Relaxed structures from a DFT study of these cases:
- P in place of one Al atom in the top plane of the Al/Rh-terminated RhAl(110) surface
- P in place of one Al atom 2.2 Å below the Al/Rh-terminated RhAl(110) surface
- P in place of one Al atom 4.3 Å below the Al/Rh-terminated RhAl(110) surface

They can include metastable forms, forms that only their symmetry keeps from distorting, and reference structures, such as a clean host or a free molecule. Many lattices were held, and may come from another functional. Learned potentials proposed many of the starting structures, and made any amorphous part.

A slab (35 Al, 1 P and 36 Rh atoms), relaxed in rev-vdW-DF2 with the first 24 atoms held:
72
Lattice="8.9631 0 0 -2.9877 8.4505 0 0 0 24.1" pbc="T T F"
Rh 4.482 0 5.5
Al 1.992 0.704 5.5
Rh -0.498 1.408 5.5
Al 5.975 2.113 5.5
Rh 3.486 2.817 5.5
Al 0.996 3.521 5.5
Rh -1.494 4.225 5.5
Al 4.979 4.929 5.5
Rh 2.49 5.634 5.5
Al 0 6.338 5.5
Rh -2.49 7.042 5.5
Al 3.984 7.746 5.5
Al 0 0 7.613
Rh 6.473 0.704 7.613
Al 3.984 1.408 7.613
Rh 1.494 2.113 7.613
Al -0.996 2.817 7.613
Rh 5.477 3.521 7.613
Al 2.988 4.225 7.613
Rh 0.498 4.929 7.613
Al -1.992 5.634 7.613
Rh 4.482 6.338 7.613
Al 1.992 7.042 7.613
Rh -0.498 7.746 7.613
Rh 4.482 0 9.72
Al 1.991 0.704 9.71
Rh -0.498 1.408 9.722
Al 5.977 2.113 9.71
Rh 3.485 2.817 9.72
Al 0.994 3.524 9.711
Rh -1.495 4.226 9.723
Al 4.979 4.933 9.711
Rh 2.49 5.634 9.727
Al 0.001 6.334 9.711
Rh -2.489 7.041 9.723
Al 3.985 7.743 9.711
Rh 6.476 0.7 11.818
Al 3.984 1.408 11.83
Rh 1.491 2.116 11.818
Al -0.992 2.82 11.84
Rh 5.477 3.526 11.815
Al 2.989 4.221 11.841
Rh 0.496 4.929 11.831
Al -1.992 5.634 11.847
Rh 4.484 6.338 11.831
Al 1.991 7.046 11.841
Rh -0.497 7.741 11.815
Al 5.972 8.447 11.84
Rh 4.468 0.023 13.912
Al 1.968 0.694 13.915
Rh -0.498 1.408 13.918
Al 5.999 2.122 13.915
Rh 3.5 2.793 13.912
Rh -1.493 4.227 13.916
Rh 2.49 5.633 13.891
Rh 6.473 7.04 13.916
Al 1.004 3.514 13.986
Al 4.98 4.919 13.987
Al -0.001 6.347 13.987
Al 3.976 7.753 13.986
Rh 6.384 0.746 15.949
Rh 1.583 2.07 15.949
Rh 5.445 3.433 15.953
Rh 0.499 4.926 15.976
Rh 4.481 6.341 15.975
Rh -0.466 7.834 15.953
P 3.983 1.409 16.101
Al 2.983 4.254 16.141
Al 1.997 7.013 16.141
Al 8.94 0.02 16.172
Al -0.973 2.796 16.172
Al -1.992 5.633 16.157

A slab (35 Al, 1 P and 36 Rh atoms), relaxed in rev-vdW-DF2 with the first 24 atoms held:
72
Lattice="8.9631 0 0 -2.9877 8.4505 0 0 0 24.1" pbc="T T F"
Rh 4.482 0 5.5
Al 1.992 0.704 5.5
Rh -0.498 1.408 5.5
Al 5.975 2.113 5.5
Rh 3.486 2.817 5.5
Al 0.996 3.521 5.5
Rh -1.494 4.225 5.5
Al 4.979 4.929 5.5
Rh 2.49 5.634 5.5
Al 0 6.338 5.5
Rh -2.49 7.042 5.5
Al 3.984 7.746 5.5
Al 0 0 7.613
Rh 6.473 0.704 7.613
Al 3.984 1.408 7.613
Rh 1.494 2.113 7.613
Al -0.996 2.817 7.613
Rh 5.477 3.521 7.613
Al 2.988 4.225 7.613
Rh 0.498 4.929 7.613
Al -1.992 5.634 7.613
Rh 4.482 6.338 7.613
Al 1.992 7.042 7.613
Rh -0.498 7.746 7.613
Rh 4.477 0.002 9.721
Al 1.994 0.698 9.718
Rh -0.496 1.409 9.725
Al 5.975 2.113 9.713
Rh 3.484 2.816 9.725
Al 0.994 3.527 9.718
Rh -1.489 4.223 9.721
Al 4.976 4.926 9.709
Rh 2.488 5.63 9.722
Al 0 6.338 9.71
Rh -2.488 7.045 9.722
Al 3.987 7.75 9.709
Rh 6.475 0.708 11.826
Al 3.984 1.403 11.843
Rh 1.494 2.113 11.813
Al -0.996 2.822 11.843
Rh 5.476 3.517 11.826
Al 2.984 4.228 11.842
Al 6.937 5.619 11.795
Rh 4.482 6.338 11.826
Al 2.027 7.056 11.795
Al -2.983 8.448 11.842
Rh 0.483 4.964 11.855
Rh -0.483 7.712 11.854
Rh 8.463 1.406 13.896
Rh 3.489 2.819 13.895
Rh -1.463 4.279 13.876
Rh 2.424 5.655 13.873
Rh -2.423 7.02 13.872
Rh 1.464 8.396 13.876
Al 1.976 0.753 13.964
Al 5.975 2.112 13.975
Al 1.012 3.471 13.964
Al 4.974 4.938 13.973
P 0.001 6.337 14.036
Al 3.99 7.737 13.973
Rh 0.478 4.979 15.881
Rh 4.482 6.338 15.95
Rh -0.476 7.696 15.88
Rh 6.479 0.699 15.952
Rh 1.494 2.112 15.974
Rh 5.473 3.525 15.952
Al 3.99 1.389 16.155
Al -1.001 2.835 16.155
Al 2.979 4.244 16.161
Al -2.977 8.43 16.161
Al 6.922 5.618 16.288
Al 2.043 7.058 16.289

A slab (35 Al, 1 P and 36 Rh atoms), relaxed in rev-vdW-DF2 with the first 24 atoms held:
72
Lattice="8.9631 0 0 -2.9877 8.4505 0 0 0 24.1" pbc="T T F"
Rh 4.482 0 5.5
Al 1.992 0.704 5.5
Rh -0.498 1.408 5.5
Al 5.975 2.113 5.5
Rh 3.486 2.817 5.5
Al 0.996 3.521 5.5
Rh -1.494 4.225 5.5
Al 4.979 4.929 5.5
Rh 2.49 5.634 5.5
Al 0 6.338 5.5
Rh -2.49 7.042 5.5
Al 3.984 7.746 5.5
Al 0 0 7.613
Rh 6.473 0.704 7.613
Al 3.984 1.408 7.613
Rh 1.494 2.113 7.613
Al -0.996 2.817 7.613
Rh 5.477 3.521 7.613
Al 2.988 4.225 7.613
Rh 0.498 4.929 7.613
Al -1.992 5.634 7.613
Rh 4.482 6.338 7.613
Al 1.992 7.042 7.613
Rh -0.498 7.746 7.613
Rh 4.482 0 9.71
Al 1.993 0.709 9.709
Rh 8.465 1.405 9.727
Al 5.972 2.114 9.709
Al 0.96 3.506 9.669
Rh -1.494 4.225 9.732
Al 5.016 4.945 9.669
Al 0.004 6.336 9.709
Rh -2.489 7.046 9.727
Al 3.982 7.741 9.709
Rh 3.472 2.857 9.78
Rh 2.504 5.593 9.78
Al 0 0 11.837
Rh 6.479 0.706 11.814
Al 4.001 1.358 11.832
Rh 1.524 2.164 11.807
Al 7.961 2.819 11.838
Rh 5.42 3.543 11.806
P 2.988 4.225 11.847
Rh 0.556 4.908 11.807
Al -1.985 5.632 11.838
Rh 4.452 6.286 11.807
Al 1.975 7.092 11.832
Rh -0.503 7.745 11.814
Rh 3.467 2.867 13.8
Rh 2.509 5.584 13.8
Rh 4.482 0 13.9
Rh -0.496 1.404 13.881
Rh -1.493 4.225 13.874
Rh -2.491 7.046 13.881
Al 1.995 0.711 13.97
Al 5.971 2.115 13.967
Al 0.953 3.503 14.012
Al 5.024 4.947 14.012
Al 0.005 6.335 13.967
Al 3.982 7.739 13.97
Rh 6.475 0.707 15.952
Rh 1.508 2.111 15.957
Rh 5.47 3.51 15.953
Rh 0.506 4.941 15.953
Rh 4.469 6.34 15.958
Rh -0.499 7.743 15.952
Al 0.001 0 16.163
Al 3.984 1.408 16.172
Al -0.996 2.821 16.176
Al 2.988 4.225 16.17
Al -1.99 5.63 16.176
Al 1.993 7.042 16.172
